Relaxed structures: amorphous SiO2/HfO2 with an oxide layer of 75% Nb and 25% P

Each slab has the added oxide between SiO2 below and HfO2 above. Learned potentials melted, quenched and relaxed it. DFT then relaxed only its middle, for up to 12 steps.

A slab (Hf24Nb6O116P2Si24), relaxed in r2SCAN:
172
Lattice="10.5 0 0 0 10.5 0 0 0 30" pbc="T T F"
O 3.506 0.895 5.148
O 6.03 0.002 5.275
O 0.724 1.404 5.298
O 8.492 1.073 5.376
O 3.828 8.836 5.587
Si 4.524 10.298 5.811
Si 2.151 1.126 6.031
O 1.508 7.546 6.149
Si 7.138 0.727 6.221
Si 9.848 1.529 6.156
O 7.426 4.479 6.204
O 4.62 3.964 6.26
O 1.972 4.996 6.357
O 9.909 5.659 6.439
O 9.697 3.078 6.562
Si 2.565 8.672 6.631
O 6.497 2.115 6.792
Si 0.924 6.165 6.823
O 1.912 10.171 6.753
O 2.488 2.455 6.927
Si 6.124 3.7 6.863
Si 3.104 3.962 6.928
Si 8.919 4.444 6.91
O 4.598 0.019 7.449
O 7.571 10.186 7.405
O 9.974 0.565 7.469
O 3.237 8.404 8.106
Si 8.942 10.105 8.287
O 6.092 4.233 8.407
O 3.309 4.565 8.393
O 0.801 6.593 8.392
O 8.658 4.427 8.529
O 9.435 8.549 8.521
Si 4.135 9.627 8.734
Si 10.448 7.571 9.337
O 5.513 9.165 9.444
Si 7.335 4.19 9.457
O 8.92 0.346 9.724
O 3.238 10.327 9.899
Si 3.509 4.635 9.976
O 0.922 8.582 10.16
O 7.191 2.785 10.262
O 4.59 5.744 10.384
O 3.977 3.157 10.453
O 9.747 6.647 10.463
O 7.357 5.303 10.613
O 2.222 5.073 10.888
Si 5.997 9.04 10.986
Si 8.662 0.062 11.294
O 7.475 9.51 11.275
O 6.116 7.517 11.373
Si 3.378 10.274 11.519
Si 0.717 8.92 11.721
Si 4.995 6.465 11.774
Si 7.109 2.519 11.881
O 4.863 9.775 11.89
Si 3.979 2.606 11.976
Si 9.993 6.248 12.021
O 10.024 9.962 11.96
O 3.173 1.226 12.115
O 8.147 1.322 12.121
O 5.544 2.344 12.347
O 0.229 4.824 12.293
Si 7.366 5.251 12.254
O 2.186 9.392 12.276
Si 1.872 4.731 12.463
O 3.791 7.225 12.478
O 0.482 7.502 12.545
O 7.748 3.754 12.688
O 5.834 5.475 12.749
O 8.55 6.245 12.744
O 2.963 3.566 12.82
O 2.03 5.651 13.787
Hf 2.511 7.479 13.953
O 7.787 10.302 14.338
O 1.2 8.642 14.97
O 7.862 2.258 15.559
O 5.986 6.605 15.614
O 3.633 7.358 15.625
O 8.651 7.822 15.615
Nb 8.083 0.327 15.949
O 0.109 6.273 16.362
P 4.663 6.536 16.443
Nb 0.042 8.312 16.374
O 9.764 10.091 16.489
O 4.104 5.132 16.608
Nb 7.206 7.757 16.699
P 7.873 3.071 16.922
O 6.817 9.594 16.88
O 9.218 3.874 16.956
O 6.716 3.947 17.122
O 1.524 3.636 17.172
Nb 0.175 4.964 17.632
O 5.065 7.226 17.756
O 8.092 1.838 17.89
O 0.956 8.303 17.916
Nb 3.219 4.023 18.039
O 4.275 2.539 18.095
O 8.166 7.162 18.128
O 1.765 5.745 18.432
O 3.963 5.175 19.436
O 9.883 5.672 19.385
O 6.463 0.521 19.701
O 10.051 3.042 19.744
O 2.487 3.249 19.735
O 10.039 0.522 19.764
O 2.938 0.622 19.785
O 6.62 5.812 19.835
Hf 1.176 7.189 19.788
O 3.055 8.043 19.849
O 6.527 3 19.909
O 6.573 8.247 19.864
O 9.84 8.158 19.945
Hf 4.848 1.699 19.965
Hf 8.248 1.746 20.018
Hf 4.871 6.983 20.043
Nb 8.182 7.022 20.146
Hf 1.188 1.671 20.217
Hf 10.087 4.39 21.222
O 1.346 5.593 21.163
Hf 6.506 4.403 21.289
Hf 3.072 4.465 21.296
Hf 3.008 9.627 21.267
Hf 6.468 9.702 21.3
Hf 9.986 9.672 21.319
O 4.729 0.298 21.519
O 8.229 0.304 21.512
O 8.399 5.626 21.482
O 4.649 3.028 21.622
O 4.761 5.647 21.647
O 1.244 0.287 21.663
O 8.317 3.073 21.701
O 1.234 8.302 21.659
O 4.774 8.3 21.715
O 1.199 3.031 21.799
O 8.182 8.252 21.75
O 2.986 4.177 23.401
O 6.49 4.176 23.396
O 10 4.176 23.4
O 2.994 9.425 23.408
O 6.498 9.426 23.41
O 9.999 9.427 23.404
O 2.997 1.649 23.601
O 10 1.65 23.603
O 6.502 1.651 23.598
O 2.993 6.901 23.602
O 6.495 6.9 23.593
O 9.994 6.901 23.596
Hf 1.248 2.767 23.889
Hf 4.747 2.766 23.882
Hf 8.251 2.765 23.885
Hf 1.243 8.018 23.889
Hf 4.745 8.018 23.892
Hf 8.245 8.018 23.888
Hf 2.999 0.18 24.992
Hf 6.5 0.183 24.992
Hf 10 0.179 24.992
Hf 2.991 5.428 24.986
Hf 6.492 5.43 24.981
Hf 9.993 5.432 24.986
O 1.25 1.329 25.419
O 4.751 1.33 25.412
O 8.249 1.33 25.419
O 1.244 4.138 25.363
O 4.74 4.137 25.351
O 8.244 4.139 25.352
O 1.24 6.58 25.416
O 4.745 6.577 25.414
O 8.241 6.58 25.413
O 1.246 9.387 25.364
O 4.748 9.388 25.365
O 8.253 9.387 25.362

A slab (Hf24Nb6O116P2Si24), relaxed in r2SCAN:
172
Lattice="10.5 0 0 0 10.5 0 0 0 30" pbc="T T F"
O 4.682 3.587 5.278
O 3.889 1.062 5.362
O 7.399 4.626 5.39
O 5.248 6.187 5.355
O 4.439 8.883 5.452
O 2.062 2.992 5.715
O 0.279 1.008 5.795
Si 5.783 4.693 5.773
Si 3.622 2.554 6.001
O 9.86 3.636 5.966
O 9.553 6.292 6.124
O 8.658 9.953 6.051
Si 5.192 7.603 6.15
Si 4.602 10.347 6.159
O 6.201 0.14 6.327
Si 0.587 2.57 6.287
Si 8.778 4.847 6.29
O 6.732 8.081 6.427
O 0.325 8.695 6.562
Si 10.162 10.208 6.592
Si 7.301 9.563 6.83
Si 10.303 7.266 7.216
O 5.727 4.439 7.366
O 4.367 7.405 7.52
O 3.867 2.398 7.621
O 4.069 10.345 7.705
O 8.222 4.952 7.837
O 1.017 6.368 7.832
O 0.714 2.523 7.902
O 10.142 0.188 8.146
O 7.586 9.566 8.432
Si 6.739 4.906 8.523
O 9.318 7.638 8.46
Si 4.22 1.172 8.647
Si 10.347 1.604 8.914
Si 4.479 6.776 8.994
O 3.215 5.802 9.231
O 5.938 6.112 9.153
O 9.007 2.357 9.338
Si 1.611 6.074 9.305
O 5.677 1.104 9.366
Si 8.463 8.636 9.415
O 6.827 3.806 9.69
O 3.246 1.558 9.935
O 0.772 4.869 9.996
O 4.726 7.955 10.133
O 0.614 0.936 10.191
O 1.473 7.397 10.229
O 7.49 7.71 10.31
Si 8.035 3.053 10.432
O 9.201 9.633 10.434
Si 6.071 0.863 10.942
Si 6.107 8.236 10.982
O 8.896 4.22 11.189
O 6.386 9.807 11.197
Si 10.397 10.36 11.224
O 7.315 1.868 11.29
Si 10.434 4.738 11.4
Si 3.434 1.904 11.54
Si 1.076 7.536 11.795
O 4.803 1.115 11.909
O 0.629 9.087 11.942
O 3.768 3.418 12.108
O 0.055 6.247 12.074
O 0.598 3.529 12.224
O 10.023 0.935 12.373
O 2.137 1.436 12.41
O 5.976 7.477 12.422
Si 0.658 2.022 12.849
O 2.34 7.385 12.784
O 4.23 5.91 13.886
Nb 4.028 3.893 13.993
O 7.697 8.529 14.103
Si 3.1 7.093 14.173
Nb 5.949 7.448 14.291
O 0.372 2.127 14.405
O 4.229 8.242 14.553
O 4.759 2.341 14.723
O 2.404 3.802 14.65
O 6.737 5.907 14.973
O 2.048 6.736 15.323
P 8.117 8.584 15.599
O 9.183 7.521 15.85
O 4.763 4.397 15.982
Hf 1.273 2.457 16.077
O 1.743 0.471 16.249
O 5.858 0.711 16.179
O 6.664 8.287 16.197
O 8.383 9.908 16.287
O 8.867 4.738 16.566
Nb 5.009 2.413 16.726
O 1.043 4.673 16.729
Nb 7.103 5.066 16.731
Hf 0.502 6.805 16.667
O 3.11 2.767 17.027
O 0.757 8.776 16.98
O 6.656 3.235 17.147
O 4.393 6.684 17.135
Hf 3.185 4.975 17.237
P 1.742 9.907 17.336
O 10.395 2.332 17.437
O 3.137 9.318 17.494
Nb 6.622 10.167 17.492
O 7.17 6.302 18.072
O 2.138 6.678 18.113
Hf 10.126 4.029 18.263
O 5.152 1.262 18.466
O 10.072 6.318 18.486
O 5.524 9.055 18.516
O 4.445 4.316 18.608
Nb 4.051 7.793 18.57
O 1.306 0.028 18.683
O 7.846 0.258 18.751
O 8.309 4.315 19.157
O 1.414 4.47 19.213
Hf 8.358 6.435 19.785
O 4.762 6.668 19.844
Hf 1.191 6.643 19.982
O 2.587 8.199 20.062
O 7.689 8.185 20.178
O 0.026 8.271 20.301
Hf 4.842 1.366 20.417
O 10.106 3.007 20.499
Hf 4.8 4.735 20.484
O 6.144 2.981 20.637
Hf 1.367 9.767 20.552
Hf 8.303 9.947 20.56
O 3.488 2.929 20.688
Hf 1.587 3.52 20.893
Hf 8.083 3.495 20.884
O 6.894 5.419 21.023
O 10.089 0.288 21.116
O 3.095 0.398 21.068
O 6.605 0.439 21.117
O 2.777 5.441 21.096
O 10 5.743 21.067
O 1.324 4.364 22.738
O 4.823 4.364 22.737
O 8.318 4.366 22.74
O 1.333 9.614 22.734
O 4.835 9.614 22.738
O 8.329 9.616 22.735
O 1.326 1.643 22.928
O 4.827 1.642 22.935
O 8.326 1.646 22.931
O 1.327 6.893 22.932
O 4.83 6.893 22.934
O 8.328 6.893 22.933
Hf 3.076 0.529 23.218
Hf 6.577 0.529 23.221
Hf 10.076 0.531 23.213
Hf 3.077 5.78 23.218
Hf 6.576 5.779 23.222
Hf 10.076 5.78 23.22
Hf 1.324 3.115 24.321
Hf 4.824 3.117 24.323
Hf 8.323 3.116 24.325
Hf 1.33 8.367 24.32
Hf 4.832 8.367 24.324
Hf 8.33 8.367 24.321
O 3.071 1.972 24.743
O 6.575 1.969 24.749
O 10.076 1.968 24.745
O 3.072 4.414 24.695
O 6.567 4.411 24.698
O 10.069 4.411 24.694
O 3.079 7.223 24.743
O 6.581 7.219 24.749
O 10.081 7.221 24.748
O 3.081 9.665 24.695
O 6.583 9.663 24.697
O 10.079 9.662 24.687

A slab (Hf24Nb6O116P2Si24), relaxed in r2SCAN:
172
Lattice="10.5 0 0 0 10.5 0 0 0 30" pbc="T T F"
O 6.337 0.711 5.346
O 6.951 3.549 5.276
O 4.456 2.57 5.647
O 8.089 6.135 5.602
O 9.718 8.455 5.659
Si 6.037 2.273 5.788
O 7.079 8.586 5.828
O 1.895 8.942 5.811
O 0.237 0.528 5.953
Si 7.242 4.876 6.249
Si 8.378 7.651 6.194
O 2.039 2.406 6.284
O 3.613 6.975 6.338
Si 0.393 9.435 6.252
O 4.548 9.423 6.318
Si 6.135 9.835 6.268
O 5.799 5.492 6.642
Si 3.227 8.515 6.665
O 9.952 2.892 6.774
Si 0.662 1.818 6.859
Si 3.451 2.865 6.903
O 3.433 4.455 7.185
Si 4.321 5.8 7.208
O 6.229 2.314 7.386
O 8.01 4.345 7.593
O 8.595 7.397 7.782
O 6.647 10.227 7.765
O 0.296 9.447 7.865
Si 8.977 3.139 8.057
O 2.76 8.645 8.239
O 3.767 2.085 8.32
Si 6.831 1.205 8.386
O 0.946 1.65 8.47
O 8.358 1.677 8.488
O 4.397 6.359 8.705
Si 1.286 8.733 8.927
O 0.512 7.299 9.104
Si 9.351 7.452 9.201
O 9.633 3.677 9.436
O 5.981 1.423 9.731
Si 4.36 1.594 9.767
O 8.79 6.165 9.943
Si 0.747 0.948 9.969
O 1.361 9.907 10.023
O 9 8.748 10.089
O 3.822 0.134 10.235
Si 4.404 6.456 10.312
Si 9.356 4.802 10.563
O 4.46 8.032 10.627
O 9.813 0.636 10.706
O 2.95 5.846 10.694
O 1.476 2.01 10.928
O 3.969 2.702 10.885
O 5.676 5.726 11.072
O 0.293 5.089 11.214
Si 4.083 9.439 11.318
Si 9.38 9.695 11.362
O 8.114 4.438 11.554
Si 1.767 5.483 11.739
Si 2.646 2.648 11.845
Si 6.79 5.194 12.149
O 0.067 8.989 12.232
O 2.769 9.156 12.231
O 5.382 9.875 12.15
O 8.059 9.849 12.276
O 2.292 4.117 12.44
O 1.571 6.802 12.641
O 6.777 1.532 12.711
Si 1.459 8.412 12.841
O 6.043 3.933 12.941
Si 6.684 10.364 12.955
O 2.889 1.69 13.093
O 7.208 6.293 13.258
P 6.293 2.611 13.688
O 5.081 2.23 14.442
O 1.46 8.595 14.443
O 6.454 10.056 14.491
O 7.548 2.8 14.648
Nb 3.127 1.412 14.979
O 3.665 10.172 15.079
Nb 7.557 6.796 15.152
O 8.594 8.221 15.241
O 1.332 1.353 15.364
O 8.418 4.985 15.436
O 5.908 7.44 15.511
P 7.618 3.784 15.923
Hf 5.289 9.339 16.014
O 6.169 4.18 16.193
Nb 1.876 8.394 16.264
O 9.575 0.142 16.603
O 3.749 2.133 16.603
O 3.758 8.005 16.581
O 0.107 7.889 16.852
O 8.246 3.067 17.069
O 1.979 6.585 17.067
Nb 0.473 1.287 17.19
O 0.802 3.1 17.207
O 1.735 10.07 17.23
Hf 8.853 8.943 17.34
O 6.849 9.737 17.284
O 7.83 6.909 17.386
O 3.347 4.612 17.479
Hf 4.869 3.386 17.659
O 4.509 10.118 17.845
Hf 3.74 6.534 18.233
O 6.149 2.05 18.621
O 5.554 5.363 18.588
O 9.516 1.55 18.748
Hf 0.784 7.001 18.744
Hf 1.954 3.803 18.816
O 0.222 4.998 18.83
O 1.564 1.432 18.889
O 2.457 8.187 19.024
O 10.154 8.774 19.009
Nb 7.033 6.492 19.1
O 5.344 7.795 19.116
Nb 5.94 9.661 19.109
Hf 7.965 2.837 19.214
O 7.731 8.621 19.231
Hf 2.656 10.151 19.201
O 8.162 4.891 19.355
O 3.841 2.936 19.461
O 2.475 5.759 19.562
O 4.324 10.487 20.219
O 6.693 0.219 20.513
Hf 0.07 1.344 20.513
Hf 5.211 1.851 20.523
O 10.353 6.831 20.645
Hf 9.984 4.784 20.664
O 9.206 2.952 20.816
O 1.197 3.424 20.77
Hf 9.163 8.525 20.789
O 6.68 3.133 20.882
O 7.493 6.917 20.912
O 1.597 10.426 20.908
O 9.323 10.421 21.065
O 0.259 1.599 22.563
O 5.508 1.6 22.57
O 0.259 5.1 22.565
O 5.508 5.099 22.571
O 0.26 8.599 22.566
O 5.509 8.598 22.57
O 2.786 1.594 22.765
O 8.034 1.595 22.766
O 2.786 5.095 22.764
O 8.035 5.095 22.765
O 2.788 8.595 22.762
O 8.037 8.594 22.766
Hf 1.674 3.344 23.048
Hf 1.674 6.844 23.048
Hf 1.674 10.344 23.049
Hf 6.923 3.345 23.054
Hf 6.923 6.844 23.054
Hf 6.924 10.343 23.055
Hf 9.511 1.594 24.149
Hf 4.259 1.593 24.155
Hf 4.258 5.094 24.154
Hf 9.511 5.094 24.15
Hf 4.259 8.593 24.153
Hf 9.511 8.592 24.152
O 0.306 3.346 24.52
O 5.555 3.346 24.528
O 0.307 6.847 24.523
O 5.554 6.847 24.528
O 0.306 10.348 24.522
O 5.555 10.346 24.527
O 3.114 3.345 24.576
O 8.366 3.345 24.576
O 3.113 6.844 24.575
O 8.366 6.843 24.579
O 3.114 10.344 24.577
O 8.366 10.344 24.578

A slab (Hf24Nb6O116P2Si24), relaxed in r2SCAN:
172
Lattice="10.5 0 0 0 10.5 0 0 0 30" pbc="T T F"
O 7.549 8.555 5.258
O 9.002 6.321 5.439
O 10.416 8.448 5.394
O 5.518 10.246 5.602
O 6.22 2.295 5.789
Si 8.935 7.883 5.799
O 3.552 1.296 5.899
O 8.865 1.651 5.982
O 2.268 9.375 6.011
O 0.997 1.225 6.128
O 2.024 6.709 6.051
O 8.237 4.099 6.249
O 0.493 4.634 6.197
Si 5.123 1.172 6.279
Si 1.264 8.144 6.298
Si 6.49 9.203 6.336
Si 2.34 0.419 6.533
Si 7.66 2.62 6.501
Si 9.44 5.14 6.467
Si 1.809 5.321 6.918
Si 10.136 1.412 6.952
O 3.163 4.462 7.22
O 5.609 8.139 7.192
O 8.773 8.165 7.407
O 7.305 10.165 7.385
O 9.89 0.076 7.831
O 0.75 8.021 7.847
O 5.156 1.197 7.917
O 9.471 5.821 7.945
O 10.246 2.674 7.981
O 2.434 0.303 8.143
O 7.465 2.416 8.105
Si 8.641 9.618 8.109
O 1.423 5.681 8.471
O 5.323 3.706 8.617
Si 4.047 4.688 8.612
O 4.529 6.225 8.623
Si 0.167 6.698 8.643
Si 5.025 7.752 8.668
Si 6.013 2.256 8.814
O 3.753 8.69 9.084
Si 2.889 9.995 9.467
Si 10.433 2.754 9.604
O 6.223 7.866 9.741
O 8.373 9.409 9.696
O 1.501 2.498 10.024
O 3.25 4.468 9.966
O 10.39 7.1 10.133
O 10.084 4.208 10.275
O 1.552 9.616 10.321
O 3.844 0.348 10.432
O 9.496 1.696 10.429
O 5.945 1.859 10.379
Si 7.359 8.551 10.641
Si 2.5 3.443 10.923
Si 4.663 1.415 11.302
O 8.218 7.477 11.489
Si 9.799 7.215 11.617
O 3.637 2.594 11.677
O 6.645 9.47 11.738
Si 0.003 4.381 11.864
Si 1.064 9.696 11.856
O 1.619 4.296 11.973
Si 9.649 1.577 12.064
O 0.437 0.604 12.274
O 0.095 8.468 12.275
O 10.02 5.822 12.408
O 9.912 3.086 12.633
O 5.151 0.796 12.712
O 2.452 9.599 12.725
O 8.43 0.968 12.897
Si 5.873 9.895 13.065
O 4.684 8.762 13.342
P 3.249 8.982 13.881
O 2.631 7.68 14.287
O 6.749 10 14.409
O 5.149 3.716 14.573
O 7.299 2.644 14.689
Nb 7.986 0.936 14.816
O 3.082 5.181 14.829
O 3.301 9.974 15.023
O 9.738 0.719 15.346
O 2.96 2.669 15.28
P 3.819 3.936 15.333
O 0.108 6.474 15.63
Nb 1.913 6.524 15.818
O 9.719 3.62 16.038
Nb 6.2 3.098 16.254
Hf 3.337 0.909 16.396
O 5.196 1.506 16.512
O 4.416 4.117 16.758
O 7.769 1.465 16.858
O 1.481 1.349 17.043
Hf 10.011 1.929 16.975
O 1.722 5.074 17.032
Hf 10.074 5.135 17.14
O 2.149 7.84 17.113
O 7.14 4.423 17.153
O 7.485 7.915 17.2
O 3.442 10.484 18.228
O 0.248 3.624 18.494
O 8.748 5.736 18.567
O 10.209 1.193 18.844
O 5.884 2.888 18.813
O 0.646 6.378 18.837
Nb 7.206 8.261 18.847
O 5.978 9.826 18.763
O 8.419 9.918 18.778
O 2.906 2.792 18.912
O 8.335 2.887 18.895
O 3.21 6.316 18.932
O 6.235 6.319 19.03
O 0.992 9.574 19.001
Hf 1.879 0.993 19.095
Hf 7.266 1.1 19.064
Hf 2.056 4.601 19.135
Nb 1.893 7.887 19.121
Nb 7.211 4.523 19.18
O 8.719 7.982 20.206
Hf 4.471 2.777 20.342
Hf 9.818 2.786 20.318
Hf 4.685 6.346 20.349
O 3.356 8.304 20.282
Hf 4.627 9.922 20.284
Hf 9.801 9.988 20.255
Hf 9.778 6.26 20.374
O 3.383 0.998 20.611
O 3.504 4.566 20.616
O 5.927 1.089 20.712
O 8.557 1.091 20.704
O 8.566 4.558 20.684
O 0.729 4.545 20.779
O 5.958 4.541 20.76
O 0.755 7.865 20.798
O 5.856 8.129 20.775
O 0.738 1.135 20.877
O 10.05 2.823 22.447
O 10.05 6.315 22.447
O 10.054 9.815 22.447
O 4.798 2.819 22.457
O 4.799 6.316 22.456
O 4.803 9.816 22.455
O 2.078 2.811 22.649
O 2.08 9.811 22.646
O 7.328 9.814 22.648
O 7.325 2.815 22.652
O 2.078 6.311 22.651
O 7.327 6.314 22.652
Hf 0.968 1.06 22.931
Hf 6.215 1.063 22.941
Hf 0.964 4.561 22.934
Hf 6.213 4.565 22.942
Hf 0.967 8.06 22.932
Hf 6.216 8.064 22.94
Hf 3.548 2.81 24.041
Hf 8.803 2.814 24.035
Hf 3.55 6.31 24.041
Hf 8.804 6.312 24.036
Hf 3.55 9.81 24.038
Hf 8.804 9.812 24.032
O 4.846 1.064 24.412
O 10.098 1.066 24.401
O 4.843 4.565 24.415
O 10.096 4.566 24.408
O 4.845 8.063 24.412
O 10.098 8.062 24.403
O 2.403 1.059 24.462
O 7.658 1.063 24.462
O 2.402 4.559 24.464
O 7.656 4.564 24.465
O 2.403 8.062 24.462
O 7.657 8.065 24.463

A slab (Hf24Nb6O116P2Si24), relaxed in r2SCAN:
172
Lattice="10.5 0 0 0 10.5 0 0 0 30" pbc="T T F"
O 5.884 4.93 5.279
O 6.747 2.186 5.365
O 7.482 9.965 5.431
O 4.007 6.961 5.564
O 6.456 7.503 5.577
O 4.28 2.982 5.728
O 2.395 1.121 5.847
O 2.08 8.963 5.772
Si 5.82 3.424 5.935
O 1.711 3.65 5.931
O 1.597 6.34 5.901
Si 5.43 6.338 6.007
Si 7.099 0.85 6.232
Si 7.484 8.54 6.243
Si 2.645 7.499 6.253
O 8.898 7.745 6.29
Si 2.865 2.581 6.368
O 9.919 5.189 6.351
Si 1.023 4.974 6.543
Si 1.762 10.338 6.602
O 0.201 0.15 6.931
O 5.765 0.5 7.131
Si 9.241 6.435 7.18
O 8.332 1.097 7.252
O 6.34 3.605 7.476
O 5.428 6.012 7.622
O 7.07 8.876 7.791
O 7.943 5.783 7.872
O 2.886 7.628 7.858
O 3.097 2.569 7.968
O 2.472 10.2 8.046
Si 9.657 0.679 8.062
O 1.308 4.886 8.145
Si 6.574 5.019 8.259
O 10.321 6.966 8.301
Si 6.027 9.979 8.382
Si 3.154 8.936 8.78
O 10.076 2.051 8.856
O 4.735 9.194 8.91
O 9.45 9.984 9.138
Si 0.546 5.839 9.203
O 6.688 0.349 9.554
Si 3.156 2.588 9.567
O 6.648 4.742 9.819
O 9.916 5.045 10.019
O 3.795 1.231 10.244
O 1.693 2.806 10.193
O 3.997 3.831 10.205
Si 0.264 2.117 10.35
O 1.511 6.538 10.253
O 2.539 8.826 10.292
Si 9.755 10.002 10.737
O 0.399 0.627 10.955
Si 7.004 0.82 11.056
O 7.089 2.452 11.127
Si 1.467 7.916 11.111
O 10.479 8.613 11.184
Si 6.91 4.073 11.262
O 9.902 2.935 11.422
O 8.368 0.005 11.479
Si 9.73 4.528 11.541
Si 4.186 1.024 11.821
Si 4.133 4.048 11.82
O 5.69 0.428 11.946
O 8.193 4.748 11.978
O 5.632 4.531 12.147
O 3.008 5.015 12.397
O 4.071 2.547 12.496
O 0.254 5.291 12.515
O 1.866 7.369 12.592
O 3.142 0.34 12.834
Si 1.725 5.782 13.012
O 1.397 2.74 13.293
Nb 2.529 1.752 14.109
O 1.694 5.575 14.623
O 3.381 3.377 14.995
O 1.235 0.732 15.085
O 9.137 10.263 15.113
O 6.79 0.935 15.164
O 0.134 8.015 15.155
O 3.948 1.088 15.737
O 9.846 4.505 15.67
P 8.125 0.554 15.866
O 4.195 5.905 15.86
O 5.065 9.051 15.949
Nb 0.034 6.31 15.953
Nb 0.607 9.716 15.995
Nb 2.882 4.696 16.131
O 8.752 1.902 16.329
Nb 5.338 0.27 16.425
O 6.96 6.721 16.657
O 2.249 9.247 16.704
O 1.416 3.164 16.828
Nb 9.987 3.191 17.046
O 1.578 6.095 17.013
Hf 5.159 7.28 16.978
O 7.562 10.248 17.065
O 9.436 6.561 17.316
O 0.077 10.066 17.714
O 3.324 4.402 18.133
O 8.992 4.235 18.263
O 5.348 0.616 18.373
Hf 7.638 6.015 18.391
O 5.456 5.928 18.525
O 3.31 7.713 18.521
O 0.012 2.007 18.569
O 5.699 8.507 18.576
Hf 2.016 9.44 18.743
O 2.666 0.891 18.851
Hf 2.047 2.804 18.908
O 0.904 4.521 18.973
O 0.718 7.855 18.997
O 8.113 7.977 18.976
O 7.809 1.42 19.065
O 6.752 3.883 19.111
Hf 1.955 6.238 19.101
Hf 7.186 9.784 19.076
P 7.335 2.649 19.826
Hf 4.822 4.665 20.038
Hf 4.37 0.818 20.203
O 3.709 2.837 20.166
O 8.761 6.045 20.229
Hf 4.701 7.83 20.197
Hf 9.998 0.963 20.267
Hf 9.98 4.492 20.337
Hf 9.688 7.936 20.287
O 3.443 9.506 20.329
O 8.755 9.848 20.409
O 3.452 6.06 20.452
O 0.77 9.936 20.57
O 6.134 2.308 20.735
O 8.582 2.93 20.699
O 5.959 9.807 20.727
O 0.826 2.653 20.768
O 0.71 6.19 20.81
O 6.012 6.241 20.827
O 4.836 0.971 22.394
O 10.085 0.973 22.392
O 4.832 4.46 22.396
O 10.081 4.461 22.402
O 4.834 7.961 22.389
O 10.083 7.959 22.391
O 2.109 0.963 22.583
O 7.359 0.967 22.59
O 2.106 4.46 22.596
O 7.357 4.464 22.599
O 2.105 7.957 22.58
O 7.357 7.965 22.587
Hf 0.99 2.711 22.882
Hf 6.241 2.714 22.884
Hf 0.989 6.208 22.881
Hf 6.242 6.213 22.878
Hf 0.994 9.711 22.869
Hf 6.244 9.715 22.877
Hf 3.575 0.96 23.973
Hf 8.829 0.964 23.977
Hf 3.577 4.458 23.979
Hf 8.825 4.463 23.985
Hf 3.574 7.958 23.968
Hf 8.825 7.964 23.974
O 4.865 6.212 24.345
O 4.865 9.711 24.341
O 10.117 9.715 24.336
O 2.426 2.706 24.408
O 4.865 2.712 24.353
O 7.678 2.713 24.412
O 10.117 2.71 24.356
O 2.427 6.213 24.405
O 7.676 6.218 24.407
O 10.116 6.215 24.353
O 2.427 9.708 24.394
O 7.678 9.714 24.405
